Relaxed structures: InSb/In0.875Al0.125Sb on InAs0.1875Sb0.8125(001)

Each layer is strained to the substrate's lattice, and an alloy is one quasirandom cell.

Bulk In0.875Al0.125Sb, strained in its (001) plane (In0.875Al0.125Sb), relaxed in r2SCAN+rVV10:
{"group": "C2", "cell": {"a": 12.888, "b": 12.888, "c": 13.032, "beta": 90.0}, "sites": [["Al", "4c", 0.1232, 0.6252, 0.3769], ["In", "4c", 0.1231, 0.6247, 0.873], ["In", "4c", 0.1246, 0.377, 0.1264], ["In", "4c", 0.1247, 0.8732, 0.6229], ["In", "4c", 0.1253, 0.8732, 0.1272], ["In", "4c", 0.1254, 0.3767, 0.6233], ["In", "4c", 0.127, 0.1254, 0.8731], ["In", "4c", 0.127, 0.1245, 0.3768], ["Sb", "2a", 0, 0.251, 0], ["Sb", "2a", 0, 0.75, 0], ["Sb", "2b", 0, 0.2497, 0.5], ["Sb", "2b", 0, 0.7406, 0.5], ["Sb", "4c", 0.0004, 0.9996, 0.2518], ["Sb", "4c", 0.0047, 0.5047, 0.2562], ["Sb", "4c", 0.2446, 0.7458, 0.2579], ["Sb", "4c", 0.2452, 0.5046, 0.494], ["Sb", "4c", 0.2494, 0.4996, 0.9982], ["Sb", "4c", 0.2499, 0.2501, 0.25]]}

A superlattice of the two layers (3 Al, 45 In and 48 Sb atoms), relaxed in r2SCAN:
96
Lattice="9.1132 0 0 0 9.1132 0 0 0 39.3979" pbc="T T T"
In 0.004 0.004 0.798
In 4.553 0.004 0.841
In 0.004 4.553 0.838
In 4.552 4.553 0.851
Sb 2.267 0.002 2.481
Sb 6.846 0.003 2.473
Sb 2.275 4.555 2.499
Sb 6.839 4.553 2.49
In 2.274 2.275 4.144
In 6.838 2.275 4.14
In 2.274 6.839 4.142
In 6.838 6.839 4.135
Sb 4.558 2.276 5.792
Sb 9.112 2.277 5.798
Sb 4.558 6.837 5.79
Sb 9.111 6.836 5.796
In -0.001 0 7.45
In 4.557 0 7.448
In -0.001 4.557 7.449
In 4.557 4.557 7.447
Sb 2.278 0 9.101
Sb 6.835 0 9.102
Sb 2.277 4.557 9.103
Sb 6.836 4.557 9.105
In 2.276 2.276 10.757
In 6.837 2.276 10.758
In 2.276 6.837 10.757
In 6.837 6.837 10.757
Sb 0 2.269 12.419
Sb 4.557 2.275 12.405
Sb 0 6.844 12.418
Sb 4.557 6.838 12.405
In 4.557 4.557 14.05
In 0 -0.001 14.094
In 4.557 0 14.062
In -0.001 4.557 14.059
Sb 2.297 0 15.738
Sb 6.816 0 15.74
Sb 2.282 4.556 15.701
Sb 6.831 4.557 15.703
In 2.302 2.295 17.373
In 6.811 2.295 17.376
In 2.302 6.819 17.373
In 6.811 6.819 17.378
Sb 0.001 2.279 18.986
Sb 0.003 6.833 18.991
Sb 4.555 2.371 19.073
Sb 4.553 6.742 19.077
In 0.002 0.002 20.632
In 4.554 0.003 20.628
In 0.003 4.553 20.638
Al 4.553 4.553 20.635
Sb 2.365 4.546 22.204
Sb 6.748 4.553 22.188
Sb 2.278 0.012 22.282
Sb 6.834 0.005 22.268
In 2.293 2.3 23.924
In 6.821 2.3 23.89
In 2.291 6.816 23.881
In 6.821 6.815 23.875
Sb 4.559 6.834 25.539
Sb 9.109 6.825 25.515
Sb 4.576 2.279 25.579
Sb 9.094 2.287 25.554
In 4.579 4.574 27.203
In 9.088 4.573 27.196
In 4.579 9.096 27.205
In 9.089 9.096 27.2
Sb 2.286 -0.001 28.826
Sb 2.277 4.558 28.804
Sb 6.835 4.645 28.888
Sb 6.824 9.024 28.909
In 2.299 2.292 30.458
In 6.817 2.29 30.454
In 2.296 6.823 30.462
Al 6.818 6.821 30.458
Sb 9.025 6.833 31.983
Sb 0 2.276 32.066
Sb 4.56 2.363 32.141
Sb 4.645 6.75 32.058
Al 4.575 4.577 33.66
In 9.098 4.578 33.671
In 4.574 9.091 33.663
In 9.096 9.088 33.671
Sb 2.37 4.579 35.204
Sb 6.745 4.561 35.242
Sb 2.28 9.095 35.291
Sb 6.832 9.111 35.331
In 2.296 2.304 36.889
In 6.818 2.304 36.933
In 2.296 6.812 36.927
In 6.818 6.811 36.94
Sb 0.012 2.299 38.548
Sb 4.545 2.283 38.587
Sb 0.004 6.814 38.564
Sb 4.553 6.831 38.604
